Relaxed structures: Fm-3m YSb(100) on P63/mmc K3Sb(0001)

5 cells of YSb(100) on 3 of K3Sb(0001), with [001] along [11-20]; the film is strained by +1.2% and −2.6% in the plane and +0.4% along its normal. The learned potential PET-MAD placed the film on the substrate, for up to three pairs of terminations. DFT then relaxed up to 6 Å on each side of the interface, with the rest of the substrate held and the rest of the film rigid, and the same atoms of each slab alone.

The interface (45 K, 35 Sb and 20 Y atoms), relaxed in r2SCAN+rVV10:
100
Lattice="6.0301 0 0 -3.015 15.6666 0 0 0 51.2" pbc="T T F"
K 0.003 3.482 6.88
K 3.018 8.704 6.88
K 0.003 13.926 6.88
Sb 3.023 1.746 8.612
Sb 0.008 6.968 8.612
Sb 3.023 12.19 8.612
K 3.019 5.22 8.666
K 0.004 10.442 8.666
K -3.011 15.664 8.666
K -0.009 3.477 10.449
K 3.006 8.699 10.449
K -0.009 13.921 10.449
K 3.015 1.741 12.223
K 0 6.963 12.223
K 3.015 12.185 12.223
K 0 0 14.008
Sb 0 3.482 14.008
K 3.015 5.222 14.008
Sb 3.015 8.704 14.008
K 0 10.444 14.008
Sb 0 13.926 14.008
K 3.015 1.741 15.794
K 0 6.963 15.794
K 3.015 12.185 15.794
K 0 3.482 17.569
K 3.015 8.704 17.569
K 0 13.926 17.569
K 0 0 19.355
Sb 3.015 1.741 19.355
K 3.015 5.222 19.355
Sb 0 6.963 19.355
K 0 10.444 19.355
Sb 3.015 12.185 19.355
K 0 3.482 21.14
K 3.015 8.704 21.14
K 0 13.926 21.14
K 3.015 1.741 22.916
K 0 6.963 22.916
K 3.015 12.185 22.916
K 0 0 24.701
Sb 0 3.482 24.701
K 3.015 5.222 24.701
Sb 3.015 8.704 24.701
K 0 10.444 24.701
Sb 0 13.926 24.701
K 3.015 1.741 26.487
K 0 6.963 26.487
K 3.015 12.185 26.487
K 3.049 8.609 28.236
K 0.006 13.999 28.247
K -0.03 3.5 28.277
Sb -0.05 6.949 30.033
Sb 3.157 12.179 29.988
Sb 2.939 1.744 30.081
K 0.157 10.415 30.243
K 2.991 15.654 30.595
K 2.91 5.25 30.676
K -0.086 3.455 31.733
K 3.227 8.889 31.702
K -0.029 13.722 31.706
Sb 1.664 5.102 34.731
Sb 1.581 11.363 34.717
Sb 4.772 1.968 34.791
Sb -1.33 14.503 34.838
Sb -1.446 8.245 34.856
Y 1.763 1.957 35.013
Y 4.672 5.13 35.099
Y 1.56 8.228 35.111
Y -1.431 11.37 35.057
Y 1.696 14.509 35.135
Sb 1.695 1.97 38.044
Y 4.71 1.977 37.996
Y 1.662 5.091 37.995
Y -1.395 8.248 38.014
Y 1.629 11.363 37.994
Y -1.345 14.506 38.014
Sb 4.677 5.108 38.073
Sb 1.62 8.229 38.086
Sb -1.386 11.376 38.06
Sb 1.67 14.502 38.092
Sb 4.67 1.974 41.087
Sb 1.655 5.107 41.087
Sb -1.36 8.24 41.087
Sb 1.655 11.374 41.087
Sb -1.36 14.507 41.087
Y 1.655 1.971 41.173
Y 4.67 5.104 41.173
Y 1.655 8.237 41.173
Y -1.36 11.371 41.173
Y 1.655 14.504 41.173
Y 4.668 1.971 44.079
Y 1.653 5.104 44.079
Y -1.362 8.237 44.079
Y 1.653 11.371 44.079
Y -1.362 14.504 44.079
Sb 1.654 1.973 44.344
Sb 4.67 5.107 44.344
Sb 1.654 8.24 44.344
Sb -1.361 11.373 44.344
Sb 1.654 14.507 44.344

The strained slab of Fm-3m YSb(100) alone (20 Sb and 20 Y atoms), relaxed in r2SCAN+rVV10:
40
Lattice="6.0301 0 0 -3.015 15.6666 0 0 0 23.04" pbc="T T F"
Sb 4.674 1.969 6.759
Sb 1.659 5.103 6.759
Sb -1.356 8.236 6.759
Sb 1.659 11.369 6.759
Sb -1.356 14.503 6.759
Y 1.659 1.969 7.004
Y 4.674 5.102 7.004
Y 1.659 8.235 7.004
Y -1.356 11.369 7.004
Y 1.659 14.502 7.004
Y 4.673 1.966 9.922
Y 1.658 5.1 9.922
Y -1.357 8.233 9.922
Y 1.658 11.366 9.922
Y -1.357 14.499 9.922
Sb 1.658 1.967 10.015
Sb 4.673 5.1 10.015
Sb 1.658 8.233 10.015
Sb -1.357 11.366 10.015
Sb 1.658 14.5 10.015
Sb 4.672 1.964 13.023
Sb 1.657 5.097 13.023
Sb -1.358 8.23 13.023
Sb 1.657 11.363 13.023
Sb -1.358 14.497 13.023
Y 1.657 1.96 13.11
Y 4.672 5.094 13.11
Y 1.657 8.227 13.11
Y -1.358 11.36 13.11
Y 1.657 14.494 13.11
Y 4.67 1.961 16.016
Y 1.655 5.094 16.016
Y -1.361 8.227 16.016
Y 1.655 11.361 16.016
Y -1.361 14.494 16.016
Sb 1.656 1.963 16.28
Sb 4.671 5.096 16.28
Sb 1.656 8.23 16.28
Sb -1.359 11.363 16.28
Sb 1.656 14.496 16.28
